Relaxed structures from a DFT study of HN(CH3)2 adsorbed on Si-terminated NiSi2(111)

They can include metastable forms and reference structures, such as a clean host or a free molecule. Learned potentials proposed many of the starting structures, and made any amorphous part.

A slab (C2H7NNi36Si72), relaxed in rev-vdW-DF2 with the first 54 atoms held:
118
Lattice="11.5344 0 0 -5.7672 9.9891 0 0 0 27.5" pbc="T T F"
Si 0 2.22 6
Si 3.845 2.22 6
Si 7.69 2.22 6
Si -1.922 5.55 6
Si 1.922 5.55 6
Si 5.767 5.55 6
Si -3.845 8.879 6
Si 0 8.879 6
Si 3.845 8.879 6
Ni 1.922 1.11 6.785
Ni 5.767 1.11 6.785
Ni 9.612 1.11 6.785
Ni 0 4.44 6.785
Ni 3.845 4.44 6.785
Ni 7.69 4.44 6.785
Ni -1.922 7.769 6.785
Ni 1.922 7.769 6.785
Ni 5.767 7.769 6.785
Si 0 0 7.57
Si 3.845 0 7.57
Si 7.69 0 7.57
Si -1.922 3.33 7.57
Si 1.922 3.33 7.57
Si 5.767 3.33 7.57
Si -3.845 6.659 7.57
Si 0 6.659 7.57
Si 3.845 6.659 7.57
Si 1.922 1.11 9.139
Si 5.767 1.11 9.139
Si 9.612 1.11 9.139
Si 0 4.44 9.139
Si 3.845 4.44 9.139
Si 7.69 4.44 9.139
Si -1.922 7.769 9.139
Si 1.922 7.769 9.139
Si 5.767 7.769 9.139
Ni 0 0 9.924
Ni 3.845 0 9.924
Ni 7.69 0 9.924
Ni -1.922 3.33 9.924
Ni 1.922 3.33 9.924
Ni 5.767 3.33 9.924
Ni -3.845 6.659 9.924
Ni 0 6.659 9.924
Ni 3.845 6.659 9.924
Si 0 2.22 10.709
Si 3.845 2.22 10.709
Si 7.69 2.22 10.709
Si -1.922 5.55 10.709
Si 1.922 5.55 10.709
Si 5.767 5.55 10.709
Si -3.845 8.879 10.709
Si 0 8.879 10.709
Si 3.845 8.879 10.709
Si -1.889 3.31 12.272
Si 1.957 3.31 12.271
Si 5.799 3.312 12.274
Si -3.812 6.639 12.272
Si 0.032 6.641 12.275
Si 3.879 6.639 12.271
Si -5.73 9.968 12.271
Si -1.889 9.97 12.273
Si 1.956 9.969 12.272
Ni 0.038 2.197 13.061
Ni 3.878 2.2 13.065
Ni 7.726 2.199 13.06
Ni -1.89 5.528 13.062
Ni 1.961 5.527 13.062
Ni 5.801 5.53 13.066
Ni -3.806 8.856 13.07
Ni 0.036 8.86 13.064
Ni 3.885 8.857 13.062
Si 5.804 1.091 13.847
Si 9.652 1.087 13.84
Si 0.039 4.418 13.839
Si 3.885 4.417 13.85
Si 7.724 4.417 13.848
Si 1.962 7.746 13.839
Si 1.961 1.087 13.851
Si -1.88 7.744 13.857
Si 5.807 7.746 13.853
Si 0.059 2.197 15.435
Si 3.892 2.188 15.446
Si 7.747 2.186 15.437
Si -1.893 5.507 15.446
Si 1.994 5.508 15.444
Si 5.819 5.524 15.449
Si 3.896 8.838 15.437
Si 0.053 8.87 15.448
Si -3.78 8.839 15.45
Ni 9.674 1.074 16.145
Ni 0.053 4.418 16.138
Ni 1.969 7.734 16.138
Ni 1.975 1.078 16.161
Ni 5.821 1.088 16.157
Ni 3.903 4.405 16.161
Ni 7.734 4.402 16.159
Ni -1.855 7.729 16.169
Ni 5.823 7.737 16.166
Si -1.868 3.292 16.873
Si 1.964 3.306 16.9
Si 5.818 3.298 16.871
Si -3.784 6.627 16.908
Si 0.058 6.624 16.87
Si 3.886 6.633 16.903
Si -5.713 9.958 16.858
Si -1.869 9.956 16.895
Si 1.984 9.958 16.875
N 0.225 6.585 18.881
H 1.192 6.238 18.992
H 0.865 8.601 19.017
H -0.544 4.63 19.139
H -1.739 5.952 19.309
H -0.878 8.325 19.325
C -0.711 5.637 19.538
C 0.135 7.935 19.496
H -0.553 5.649 20.626
H 0.336 7.868 20.575
